Relaxed structures from a DFT study of C on Si's site near the interface of nitrided SiO2 on 4H-SiC(11-20)

They can include metastable forms and reference structures, such as a clean host or a free molecule. Learned potentials proposed many of the starting structures, and made any amorphous part.

A periodic cell (C69H4N12O60Si106, charge -1, net moment 1 μB), relaxed in r2SCAN:
251
Lattice="10.6618 0 0 0 10.0772 0 0.2082 1.0451 27.3764" pbc="T T T"
C 2.728 2.124 0.594
Si 2.634 0.173 0.717
Si 0.956 2.868 0.661
Si 9.961 5.38 0.697
Si 6.182 7.828 0.736
Si 8 0.399 0.779
Si 6.258 2.846 0.811
Si 4.587 5.29 0.789
Si 0.94 7.836 0.793
C 6.255 9.698 0.762
N 7.851 2.148 0.927
N 0.881 4.634 0.857
N 6.214 4.604 0.903
N 4.62 7.045 0.911
N 10.012 7.133 0.904
N 1.004 9.6 0.864
C 0.048 2.127 2.149
C 8.936 4.666 2.128
Si 0.139 0.243 2.218
Si 8.923 2.773 2.189
C 3.594 4.657 2.215
Si 1.824 5.261 2.215
Si 7.167 5.282 2.202
C 1.874 7.132 2.224
C 7.209 7.173 2.157
Si 3.638 7.733 2.245
Si 8.987 7.801 2.192
C 8.996 9.701 2.188
Si 5.314 0.269 2.275
C 5.337 2.149 2.267
Si 3.56 2.747 2.264
C 3.528 9.639 2.34
Si 8.08 0.249 3.744
C 2.683 2.255 3.746
Si 0.961 2.76 3.732
Si 9.825 5.293 3.729
Si 6.3 7.795 3.738
C 1.144 9.667 3.748
C 6.297 9.687 3.741
C 2.725 9.806 3.723
C 8.065 2.149 3.758
Si 6.268 2.765 3.771
C 0.915 4.664 3.753
C 6.292 4.657 3.764
Si 4.496 5.263 3.768
C 4.534 7.151 3.776
C 9.835 7.191 3.753
Si 0.985 7.779 3.759
C 3.516 9.664 5.095
Si 5.337 0.244 5.224
Si 3.571 2.754 5.235
Si 0.135 0.245 5.253
C 0.056 2.135 5.277
C 5.369 2.136 5.287
Si 8.95 2.759 5.286
C 3.614 4.656 5.308
C 8.941 4.651 5.276
Si 1.831 5.263 5.281
Si 7.168 5.283 5.288
C 1.841 7.149 5.298
C 7.184 7.179 5.279
Si 3.61 7.782 5.269
Si 8.96 7.805 5.279
C 8.989 9.691 5.261
Si 2.711 10.321 6.729
C 2.714 2.134 6.812
C 8.045 2.138 6.824
Si 0.944 2.754 6.806
Si 6.263 2.758 6.808
C 0.941 4.641 6.826
C 6.275 4.65 6.826
Si 4.498 5.286 6.819
Si 9.834 5.279 6.81
C 4.507 7.18 6.827
C 9.839 7.173 6.821
Si 0.955 7.793 6.812
Si 6.276 7.805 6.8
C 0.949 9.681 6.824
C 6.255 9.691 6.779
Si 8.057 10.323 6.788
Si 3.6 2.757 8.343
Si 1.832 5.277 8.349
Si 7.163 5.283 8.348
C 7.17 7.178 8.341
Si 3.616 7.804 8.344
Si 8.946 7.798 8.343
C 3.609 9.692 8.306
C 8.937 9.687 8.344
Si 5.384 10.323 8.32
C 5.379 2.138 8.35
C 10.711 2.133 8.355
Si 8.935 2.757 8.355
C 3.607 4.648 8.359
C 8.938 4.647 8.355
C 1.842 7.172 8.352
Si 10.718 10.318 8.351
C 2.711 2.136 9.903
C 8.041 2.136 9.904
Si 0.931 2.753 9.889
Si 6.263 2.764 9.877
C 0.938 4.643 9.893
C 6.272 4.654 9.893
Si 4.497 5.283 9.884
Si 9.824 5.275 9.888
C 4.509 7.181 9.895
C 9.839 7.171 9.883
Si 0.957 7.795 9.878
Si 6.285 7.803 9.87
C 0.945 9.684 9.909
C 6.275 9.691 9.864
Si 2.722 10.318 9.868
Si 8.053 10.32 9.88
C 5.381 2.149 11.416
C 10.704 2.13 11.435
Si 8.919 2.747 11.449
Si 3.591 2.765 11.44
C 8.923 4.641 11.441
C 3.618 4.658 11.429
Si 1.832 5.268 11.417
Si 7.15 5.287 11.425
C 1.849 7.176 11.409
C 7.177 7.184 11.408
Si 3.63 7.801 11.431
Si 8.965 7.8 11.412
C 3.61 9.698 11.431
C 8.94 9.692 11.431
Si 5.398 10.325 11.393
Si 10.718 10.309 11.459
Si 9.843 5.284 12.947
C 6.293 9.694 12.941
C 2.666 2.145 13.031
C 8.018 2.127 13.034
Si 0.89 2.721 12.999
Si 6.249 2.771 12.969
C 0.93 4.626 12.971
C 6.264 4.662 13.01
Si 4.479 5.29 12.985
C 4.553 7.173 13.007
C 9.888 7.171 12.95
Si 0.996 7.789 12.961
Si 6.319 7.798 12.961
Si 2.706 10.337 12.982
Si 8.072 10.299 12.996
C 0.951 9.677 13.07
N 2.012 7.107 14.234
N 10.575 2.006 14.321
N 5.224 2.143 14.254
N 3.491 4.627 14.309
N 7.322 7.14 14.269
N 9.01 9.58 14.342
Si 1.88 5.371 14.401
Si 8.937 7.817 14.425
Si 5.348 10.456 14.357
Si 8.99 2.765 14.527
Si 3.641 2.873 14.459
C 8.995 4.669 14.54
Si 7.238 5.381 14.454
Si 3.588 7.822 14.466
C 3.65 9.687 14.465
Si 10.6 10.33 14.555
H 3.135 10.047 15.365
O 6.342 10.111 15.578
O 0.917 5.155 15.725
O 9.641 7.112 15.742
H 8.413 2.273 15.798
O 6.458 4.935 15.803
Si 9.977 5.5 15.906
O 4.176 7.327 15.902
O 3.141 2.523 15.993
O 0.439 9.906 16.084
O 4.149 4.681 17.13
Si 5.732 5.051 17.222
Si 6.393 10.016 17.158
Si 3.332 3.316 17.411
O 9.537 5.058 17.404
Si 4.631 7.6 17.424
O 5.134 9.122 17.628
O 7.771 9.335 17.591
Si 0.53 9.976 17.716
O 6.417 1.413 17.77
O 5.832 6.566 17.764
O 0.387 1.445 18.14
O 1.904 3.569 18.096
O 6.402 4.001 18.245
O 1.956 9.445 18.273
O 4.222 2.497 18.504
O 3.42 7.341 18.462
O 10.077 9.146 18.571
Si 5.83 2.564 18.711
Si 0.941 2.661 19.03
Si 9.87 5.028 18.984
Si 8.522 9.281 19.013
O 0.429 6.052 19.309
Si 2.746 8.514 19.346
O 10.318 3.545 19.446
O 7.88 8.022 19.797
O 8.614 5.495 19.905
O 8.263 10.587 19.949
O 3.948 9.304 20.078
O 6.308 2.33 20.22
O 1.792 2.157 20.306
O 1.78 7.915 20.5
Si 0.653 6.792 20.739
Si 8.425 6.864 20.774
Si 7.208 1.21 20.971
O 9.894 7.41 21.226
Si 4.559 9.78 21.494
O 6.144 10.155 21.465
O 3.742 1.045 21.839
Si 2.343 1.836 21.78
O 1.031 5.715 21.891
O 7.459 6.621 22.035
O 8.061 1.973 22.12
O 1.185 0.97 22.518
O 2.651 3.17 22.648
O 4.307 8.594 22.561
O 9.699 4.113 22.653
O 7.017 4.222 22.955
Si 8.341 3.279 23.054
Si 0.188 5.167 23.17
Si 6.842 5.801 23.31
O 5.304 6.312 23.566
Si 4.949 7.891 23.869
O 10.168 6.377 23.964
O 6.412 8.524 24.057
Si 1.046 10.862 24.125
Si 2.328 3.418 24.221
O 1.232 4.589 24.247
O 10.16 10.71 24.491
O 8.613 2.783 24.576
O 1.988 9.651 24.582
O 7.695 5.991 24.679
O 1.63 2.106 24.851
O 7.567 10.53 24.976
O 3.619 3.748 25.108
Si 9.105 6.667 25.131
O 8.891 8.266 25.061
Si 8.9 1.328 25.219
O 4.04 8.246 25.17
Si 7.437 8.947 25.208
Si 2.896 9.196 25.846
O 9.553 6.122 26.581
O 6.906 8.441 26.634
Si 4.045 3.982 26.657
O 3.445 10.477 26.741
O 9.122 1.287 26.806
O 5.601 3.466 26.847
H 0.424 3.605 26.797
O 1.89 8.371 26.805
O 4.118 5.616 26.851
H 5.959 11.097 27.23

A periodic cell (C69H4N12O60Si106), relaxed in r2SCAN:
251
Lattice="10.6618 0 0 0 10.0772 0 0.2082 1.0451 27.3764" pbc="T T T"
C 2.726 2.123 0.573
Si 0.955 2.878 0.642
Si 2.631 0.174 0.676
Si 9.96 5.382 0.684
Si 6.186 7.818 0.733
C 6.266 9.69 0.748
Si 8.007 0.398 0.761
Si 6.267 2.854 0.794
Si 4.58 5.282 0.806
Si 0.944 7.832 0.781
N 7.853 2.15 0.921
N 0.884 4.64 0.857
N 6.211 4.609 0.908
N 4.611 7.046 0.944
N 10.018 7.131 0.901
N 1.006 9.596 0.857
C 0.045 2.124 2.132
C 8.944 4.668 2.129
Si 0.123 0.243 2.192
Si 3.577 2.687 2.224
Si 8.919 2.776 2.181
C 3.579 4.604 2.245
Si 1.828 5.257 2.214
Si 7.173 5.286 2.203
C 1.882 7.141 2.229
C 7.216 7.172 2.158
Si 8.996 7.798 2.187
C 8.993 9.699 2.182
Si 5.342 0.271 2.256
C 5.354 2.147 2.258
Si 3.633 7.771 2.257
C 3.533 9.722 2.318
C 2.71 0.214 3.732
Si 8.083 0.247 3.741
C 2.696 1.915 3.731
Si 0.938 2.696 3.725
Si 9.848 5.277 3.727
Si 6.306 7.796 3.737
C 1.137 9.748 3.748
C 6.301 9.687 3.736
C 8.07 2.15 3.754
Si 6.278 2.77 3.767
C 0.957 4.607 3.751
C 6.293 4.661 3.762
Si 4.497 5.259 3.769
C 4.526 7.162 3.777
C 9.867 7.199 3.751
Si 1.005 7.82 3.758
C 3.517 9.747 5.101
Si 5.361 0.245 5.232
Si 0.115 0.245 5.274
C 0.054 2.131 5.281
C 5.386 2.133 5.285
Si 3.594 2.697 5.263
Si 8.946 2.762 5.288
C 3.599 4.605 5.278
C 8.949 4.654 5.27
Si 1.833 5.258 5.283
Si 7.174 5.285 5.288
C 1.847 7.157 5.289
C 7.19 7.179 5.273
Si 3.602 7.824 5.257
Si 8.968 7.801 5.281
C 8.984 9.688 5.262
C 2.712 2.131 6.82
C 8.049 2.139 6.822
Si 0.941 2.759 6.817
Si 6.271 2.762 6.818
C 0.944 4.645 6.823
C 6.274 4.654 6.819
Si 4.491 5.273 6.807
Si 9.834 5.28 6.816
C 4.495 7.189 6.801
C 9.841 7.173 6.82
Si 0.954 7.792 6.819
Si 6.278 7.801 6.799
C 0.948 9.68 6.828
C 6.258 9.689 6.782
Si 2.708 10.322 6.763
Si 8.058 10.321 6.796
C 5.381 2.138 8.348
C 7.168 7.177 8.336
Si 3.615 7.8 8.347
Si 8.945 7.798 8.348
C 3.611 9.689 8.315
C 8.937 9.687 8.346
Si 5.387 10.321 8.329
C 10.713 2.132 8.354
Si 3.605 2.76 8.356
Si 8.936 2.758 8.363
C 8.938 4.647 8.353
C 3.608 4.651 8.352
Si 1.832 5.278 8.356
Si 7.163 5.284 8.353
C 1.841 7.172 8.35
Si 10.716 10.316 8.362
C 2.713 2.136 9.903
C 8.043 2.136 9.904
Si 0.932 2.753 9.897
Si 6.266 2.764 9.884
C 0.939 4.642 9.891
C 6.273 4.653 9.89
Si 4.499 5.283 9.887
Si 9.823 5.275 9.893
C 4.509 7.18 9.889
C 9.838 7.171 9.881
Si 0.956 7.794 9.884
Si 6.286 7.802 9.874
C 0.946 9.684 9.912
C 6.276 9.69 9.865
Si 2.723 10.317 9.881
Si 8.054 10.319 9.888
C 5.382 2.148 11.415
C 10.705 2.128 11.435
Si 3.593 2.765 11.447
C 8.924 4.641 11.44
C 3.619 4.657 11.426
Si 1.833 5.267 11.422
Si 7.151 5.286 11.43
C 1.849 7.175 11.407
C 7.177 7.183 11.406
Si 3.63 7.799 11.435
Si 8.965 7.799 11.417
C 3.611 9.696 11.433
C 8.94 9.691 11.431
Si 5.399 10.324 11.4
Si 8.92 2.746 11.456
Si 10.719 10.308 11.467
C 9.888 7.17 12.95
C 6.293 9.693 12.942
C 2.667 2.144 13.031
C 8.02 2.126 13.034
Si 0.891 2.721 13.004
Si 6.251 2.771 12.973
C 0.931 4.625 12.97
C 6.265 4.661 13.009
Si 4.481 5.289 12.988
Si 9.843 5.283 12.952
C 4.553 7.173 13.004
Si 0.996 7.788 12.965
Si 6.319 7.798 12.965
Si 2.706 10.336 12.989
Si 8.071 10.298 13.002
C 0.952 9.676 13.07
N 2.013 7.105 14.231
N 10.576 2.004 14.319
N 5.225 2.142 14.252
N 3.492 4.625 14.305
N 7.322 7.138 14.266
N 9.011 9.579 14.341
Si 1.881 5.37 14.405
Si 8.936 7.816 14.429
Si 5.349 10.455 14.363
Si 8.991 2.765 14.532
Si 3.643 2.873 14.464
C 8.996 4.668 14.54
Si 7.239 5.379 14.459
Si 3.589 7.821 14.47
C 3.651 9.686 14.467
Si 10.601 10.329 14.56
H 3.136 10.044 15.37
O 6.347 10.109 15.577
O 0.918 5.153 15.724
O 9.643 7.11 15.741
H 8.411 2.268 15.799
O 6.456 4.929 15.801
Si 9.977 5.499 15.911
O 4.18 7.32 15.899
O 3.141 2.52 15.993
O 0.442 9.898 16.081
O 4.149 4.676 17.126
Si 5.733 5.045 17.224
Si 6.393 10.011 17.16
Si 3.332 3.313 17.414
O 9.535 5.053 17.405
Si 4.633 7.593 17.424
O 5.131 9.118 17.621
O 7.77 9.326 17.589
Si 0.53 9.968 17.716
O 6.416 1.408 17.77
O 5.834 6.562 17.761
O 0.385 1.439 18.131
O 1.901 3.565 18.092
O 6.404 3.995 18.245
O 1.956 9.438 18.27
O 4.222 2.493 18.505
O 3.419 7.333 18.458
O 10.077 9.137 18.568
Si 5.831 2.559 18.712
Si 0.938 2.654 19.023
Si 9.867 5.019 18.986
Si 8.523 9.273 19.012
O 0.428 6.042 19.311
Si 2.744 8.505 19.342
O 10.315 3.535 19.445
O 7.882 8.015 19.798
O 8.611 5.485 19.907
O 8.264 10.58 19.946
O 3.947 9.297 20.073
O 6.308 2.324 20.221
O 1.792 2.146 20.296
O 1.78 7.907 20.499
Si 0.654 6.784 20.737
Si 8.426 6.856 20.772
Si 7.207 1.2 20.967
O 9.894 7.398 21.23
Si 4.56 9.774 21.486
O 6.144 10.146 21.464
O 3.742 1.036 21.84
Si 2.345 1.828 21.767
O 1.034 5.708 21.894
O 7.461 6.615 22.038
O 8.059 1.958 22.123
O 1.184 0.967 22.512
O 2.65 3.164 22.637
O 4.305 8.588 22.558
O 9.69 4.109 22.651
Si 8.335 3.269 23.046
O 7.01 4.211 22.957
Si 0.184 5.158 23.164
Si 6.842 5.79 23.303
O 5.305 6.304 23.568
Si 4.951 7.883 23.857
O 10.174 6.37 23.969
O 6.412 8.521 24.057
Si 1.047 10.853 24.113
Si 2.324 3.408 24.205
O 1.216 4.565 24.248
O 10.163 10.704 24.49
O 8.608 2.776 24.574
O 1.974 9.629 24.575
O 7.692 5.982 24.679
O 1.652 2.086 24.849
O 7.568 10.52 25.007
O 3.612 3.761 25.097
Si 9.101 6.655 25.124
O 8.889 8.255 25.079
Si 8.903 1.323 25.211
O 4.044 8.232 25.168
Si 7.434 8.934 25.209
Si 2.894 9.178 25.824
Si 4.047 3.994 26.633
O 9.548 6.111 26.583
O 6.888 8.419 26.634
O 3.443 10.464 26.726
O 9.142 1.298 26.804
O 5.6 3.477 26.84
H 0.42 3.613 26.784
O 1.902 8.358 26.807
O 4.108 5.622 26.868
H 5.965 11.085 27.218

A periodic cell (C69H4N12O60Si106, charge +1, net moment 1 μB), relaxed in r2SCAN:
251
Lattice="10.6618 0 0 0 10.0772 0 0.2082 1.0451 27.3764" pbc="T T T"
C 2.732 2.122 0.575
Si 0.954 2.875 0.635
Si 2.615 0.171 0.675
Si 9.952 5.379 0.674
Si 6.194 7.829 0.722
Si 8.005 0.404 0.758
Si 6.267 2.853 0.783
Si 4.59 5.291 0.772
Si 0.935 7.83 0.762
N 0.998 9.596 0.847
C 6.253 9.699 0.758
N 7.849 2.154 0.924
N 0.88 4.635 0.853
N 6.211 4.609 0.901
N 4.618 7.053 0.924
N 10.016 7.13 0.9
C 0.046 2.127 2.139
C 8.94 4.671 2.127
Si 0.128 0.244 2.177
Si 3.592 2.75 2.188
Si 8.911 2.779 2.181
C 3.588 4.654 2.22
Si 1.82 5.261 2.198
Si 7.17 5.287 2.196
C 1.877 7.144 2.221
C 7.214 7.176 2.155
Si 3.642 7.714 2.241
Si 8.991 7.804 2.177
C 9 9.703 2.182
Si 5.342 0.27 2.275
C 5.343 2.149 2.255
C 3.505 9.689 2.374
Si 8.093 0.253 3.741
C 2.687 2.318 3.735
Si 0.893 2.765 3.725
C 0.932 4.661 3.749
Si 9.822 5.293 3.726
C 9.85 7.209 3.748
Si 6.318 7.796 3.736
C 1.188 9.725 3.746
C 6.31 9.689 3.736
C 2.723 9.89 3.727
C 8.066 2.153 3.754
Si 6.274 2.771 3.766
C 6.293 4.663 3.76
Si 4.505 5.263 3.765
C 4.533 7.163 3.774
Si 0.99 7.761 3.755
C 3.495 9.723 5.055
Si 5.369 0.245 5.221
Si 0.127 0.246 5.286
C 0.054 2.134 5.273
C 5.375 2.136 5.284
Si 3.607 2.764 5.297
Si 8.938 2.764 5.291
C 3.608 4.657 5.295
C 8.945 4.657 5.271
Si 1.825 5.264 5.294
Si 7.171 5.287 5.293
C 1.843 7.164 5.293
C 7.19 7.183 5.273
Si 3.612 7.765 5.272
Si 8.965 7.808 5.29
C 8.995 9.694 5.258
C 2.715 2.134 6.813
C 8.047 2.144 6.822
Si 0.939 2.761 6.821
Si 6.269 2.764 6.826
C 0.942 4.647 6.824
C 6.274 4.657 6.822
Si 4.499 5.287 6.83
Si 9.829 5.283 6.822
C 4.503 7.199 6.814
C 9.839 7.177 6.82
Si 0.948 7.794 6.833
Si 6.286 7.809 6.806
C 0.944 9.683 6.833
C 6.253 9.695 6.773
Si 2.693 10.322 6.765
Si 8.06 10.329 6.799
C 5.38 2.142 8.349
C 7.167 7.182 8.337
C 3.608 9.695 8.303
C 8.933 9.691 8.344
Si 5.386 10.327 8.333
C 10.711 2.137 8.353
Si 3.606 2.762 8.367
Si 8.934 2.763 8.37
C 3.607 4.654 8.355
C 8.937 4.652 8.354
Si 1.83 5.28 8.366
Si 7.163 5.288 8.362
C 1.841 7.175 8.351
Si 3.612 7.808 8.361
Si 8.944 7.802 8.356
Si 10.71 10.322 8.375
C 2.711 2.14 9.903
C 8.042 2.141 9.904
Si 0.93 2.758 9.904
Si 6.265 2.769 9.892
C 0.937 4.647 9.893
C 6.272 4.658 9.892
Si 4.498 5.287 9.898
Si 9.822 5.279 9.902
C 4.507 7.185 9.891
C 9.837 7.175 9.882
Si 0.953 7.798 9.893
Si 6.284 7.807 9.881
C 0.943 9.688 9.912
C 6.272 9.695 9.863
Si 2.719 10.323 9.886
Si 8.05 10.324 9.895
C 10.703 2.133 11.436
C 5.38 2.153 11.416
C 8.922 4.645 11.441
C 3.617 4.662 11.429
Si 1.831 5.272 11.431
Si 7.149 5.291 11.438
C 1.847 7.179 11.409
C 7.175 7.188 11.407
Si 3.628 7.804 11.443
Si 8.963 7.804 11.424
C 3.609 9.701 11.43
C 8.938 9.696 11.431
Si 5.396 10.329 11.405
Si 3.592 2.769 11.456
Si 8.919 2.751 11.463
Si 10.716 10.313 11.475
C 6.291 9.698 12.942
C 2.666 2.149 13.032
C 8.018 2.131 13.036
Si 0.89 2.726 13.011
Si 6.25 2.776 12.98
C 0.929 4.629 12.973
C 6.264 4.666 13.011
Si 4.479 5.294 12.996
Si 9.841 5.288 12.959
C 4.55 7.178 13.004
C 9.886 7.175 12.951
Si 0.993 7.793 12.971
Si 6.316 7.803 12.971
Si 2.704 10.342 12.993
Si 8.069 10.303 13.008
C 0.949 9.681 13.07
N 2.012 7.109 14.231
N 10.573 2.008 14.319
N 5.223 2.145 14.251
N 3.489 4.629 14.306
N 7.321 7.142 14.267
N 9.01 9.583 14.34
Si 1.88 5.375 14.412
Si 8.933 7.822 14.436
Si 5.347 10.459 14.37
Si 8.99 2.77 14.538
Si 3.642 2.877 14.472
C 8.994 4.673 14.543
Si 7.237 5.383 14.466
Si 3.587 7.826 14.475
C 3.649 9.691 14.468
Si 10.599 10.332 14.566
H 3.134 10.049 15.37
O 6.349 10.111 15.576
O 0.915 5.157 15.726
O 9.642 7.114 15.742
H 8.407 2.27 15.802
O 6.45 4.93 15.802
Si 9.975 5.503 15.919
O 4.183 7.319 15.896
O 3.139 2.521 15.995
O 0.443 9.894 16.078
O 4.147 4.675 17.126
Si 5.73 5.045 17.23
Si 6.392 10.011 17.162
Si 3.33 3.313 17.421
O 9.528 5.054 17.406
Si 4.631 7.594 17.425
O 5.127 9.12 17.616
O 7.768 9.324 17.589
Si 0.528 9.967 17.717
O 6.414 1.409 17.769
O 5.832 6.563 17.762
O 0.374 1.44 18.119
O 1.896 3.563 18.093
O 6.404 3.995 18.247
O 1.956 9.444 18.273
O 4.22 2.494 18.51
O 3.412 7.333 18.451
O 10.076 9.133 18.565
Si 5.83 2.559 18.715
Si 0.929 2.65 19.017
Si 9.861 5.016 18.988
Si 8.523 9.27 19.011
O 0.422 6.038 19.311
Si 2.742 8.504 19.34
O 10.307 3.531 19.444
O 7.881 8.013 19.799
O 8.605 5.481 19.91
O 8.265 10.577 19.946
O 3.951 9.286 20.074
O 6.309 2.321 20.224
O 1.779 2.132 20.289
O 1.776 7.908 20.497
Si 0.653 6.783 20.735
Si 8.424 6.854 20.771
Si 7.208 1.196 20.966
O 9.893 7.39 21.237
Si 4.56 9.772 21.483
O 6.144 10.143 21.469
O 3.737 1.032 21.835
Si 2.34 1.82 21.755
O 1.04 5.708 21.893
O 7.46 6.614 22.04
O 8.06 1.952 22.128
O 1.182 0.962 22.515
O 2.642 3.159 22.626
O 9.693 4.108 22.65
O 4.301 8.594 22.567
Si 8.339 3.266 23.041
O 7.012 4.205 22.964
Si 0.188 5.156 23.156
Si 6.841 5.786 23.299
O 5.306 6.301 23.575
Si 4.957 7.882 23.852
O 10.18 6.364 23.972
O 6.418 8.52 24.056
Si 1.054 10.853 24.113
Si 2.321 3.404 24.188
O 1.218 4.563 24.248
O 10.175 10.693 24.512
O 8.618 2.775 24.573
O 1.989 9.637 24.585
O 7.688 5.982 24.681
O 1.658 2.086 24.853
O 7.572 10.521 25.014
O 3.615 3.75 25.083
Si 9.1 6.65 25.113
O 8.898 8.252 25.085
Si 8.909 1.323 25.206
O 4.062 8.233 25.181
Si 7.444 8.933 25.199
Si 2.908 9.175 25.821
Si 4.052 3.987 26.609
O 9.541 6.106 26.582
O 6.9 8.427 26.635
O 9.137 1.301 26.807
O 5.602 3.471 26.835
H 0.418 3.6 26.782
O 1.912 8.354 26.808
O 3.453 10.453 26.757
O 4.109 5.616 26.854
H 5.96 11.095 27.223
